Relaxed crystal structures

AlTa4Se8 (F-43m), relaxed in r2SCAN+rVV10:
{"group": "F-43m", "cell": {"a": 10.391}, "sites": [["Al", "4a", 0, 0, 0], ["Ta", "16e", 0.3978, 0.3978, 0.3978], ["Se", "16e", 0.1338, 0.1338, 0.1338], ["Se", "16e", 0.6359, 0.6359, 0.6359]]}

AlTa4S8 (F-43m), relaxed in r2SCAN+rVV10:
{"group": "F-43m", "cell": {"a": 9.935}, "sites": [["Al", "4a", 0, 0, 0], ["Ta", "16e", 0.3951, 0.3951, 0.3951], ["S", "16e", 0.1323, 0.1323, 0.1323], ["S", "16e", 0.6333, 0.6333, 0.6333]]}

CuTa4Se8 (F-43m), relaxed in r2SCAN+rVV10:
{"group": "F-43m", "cell": {"a": 10.327}, "sites": [["Cu", "4a", 0, 0, 0], ["Ta", "16e", 0.392, 0.392, 0.392], ["Se", "16e", 0.1321, 0.1321, 0.1321], ["Se", "16e", 0.6352, 0.6352, 0.6352]]}

AlHf4Se8 (F-43m), relaxed in r2SCAN+rVV10:
{"group": "F-43m", "cell": {"a": 10.685}, "sites": [["Al", "4a", 0, 0, 0], ["Hf", "16e", 0.3901, 0.3901, 0.3901], ["Se", "16e", 0.1303, 0.1303, 0.1303], ["Se", "16e", 0.6331, 0.6331, 0.6331]]}

BeTa4Se8 (F-43m), relaxed in r2SCAN+rVV10:
{"group": "F-43m", "cell": {"a": 10.264}, "sites": [["Be", "4a", 0, 0, 0], ["Ta", "16e", 0.3952, 0.3952, 0.3952], ["Se", "16e", 0.1291, 0.1291, 0.1291], ["Se", "16e", 0.6365, 0.6365, 0.6365]]}

BeTa4Se4S4 (F-43m), relaxed in r2SCAN+rVV10:
{"group": "F-43m", "cell": {"a": 9.983}, "sites": [["Be", "4a", 0, 0, 0], ["Ta", "16e", 0.3907, 0.3907, 0.3907], ["S", "16e", 0.1282, 0.1282, 0.1282], ["Se", "16e", 0.6384, 0.6384, 0.6384]]}

AlZr4Se8 (F-43m), relaxed in r2SCAN+rVV10:
{"group": "F-43m", "cell": {"a": 10.791}, "sites": [["Al", "4a", 0, 0, 0], ["Zr", "16e", 0.3888, 0.3888, 0.3888], ["Se", "16e", 0.1288, 0.1288, 0.1288], ["Se", "16e", 0.6325, 0.6325, 0.6325]]}

ZnNb4S8 (F-43m), relaxed in r2SCAN+rVV10:
{"group": "F-43m", "cell": {"a": 9.991}, "sites": [["Zn", "4a", 0, 0, 0], ["Nb", "16e", 0.3929, 0.3929, 0.3929], ["S", "16e", 0.1337, 0.1337, 0.1337], ["S", "16e", 0.632, 0.632, 0.632]]}

ZnHf4Se8 (F-43m), relaxed in r2SCAN+rVV10:
{"group": "F-43m", "cell": {"a": 10.751}, "sites": [["Zn", "4a", 0, 0, 0], ["Hf", "16e", 0.3827, 0.3827, 0.3827], ["Se", "16e", 0.1302, 0.1302, 0.1302], ["Se", "16e", 0.6278, 0.6278, 0.6278]]}

ZnHf4Se8 (F-43m), relaxed in r2SCAN:
{"group": "F-43m", "cell": {"a": 10.81}, "sites": [["Zn", "4a", 0, 0, 0], ["Hf", "16e", 0.3823, 0.3823, 0.3823], ["Se", "16e", 0.1303, 0.1303, 0.1303], ["Se", "16e", 0.6264, 0.6264, 0.6264]]}

ZnHf4Se8 (P3m1), relaxed in r2SCAN+rVV10:
{"group": "P3m1", "cell": {"a": 7.466, "c": 6.435}, "sites": [["Zn", "1c", "2/3", "1/3", 0.625], ["Hf", "1a", 0, 0, 0.0441], ["Hf", "3d", 0.4922, 0.5078, 0.0257], ["Se", "1c", "2/3", "1/3", 0.2566], ["Se", "3d", 0.1675, 0.8325, 0.2776], ["Se", "1b", "1/3", "2/3", 0.7674], ["Se", "3d", 0.8386, 0.1614, 0.7785]]}

ZnHf4Se8 (Pmma), relaxed in r2SCAN+rVV10:
{"group": "Pmma", "cell": {"a": 7.583, "b": 7.674, "c": 10.699}, "sites": [["Zn", "2e", 0.25, 0, 0.1286], ["Hf", "2c", 0, 0, 0.5], ["Hf", "2b", 0, 0.5, 0], ["Hf", "4k", 0.25, 0.27, 0.7426], ["Se", "4i", 0.9841, 0, 0.2503], ["Se", "4j", 0.5077, 0.5, 0.7494], ["Se", "4k", 0.25, 0.255, 0.9952], ["Se", "4k", 0.25, 0.2464, 0.4965]]}
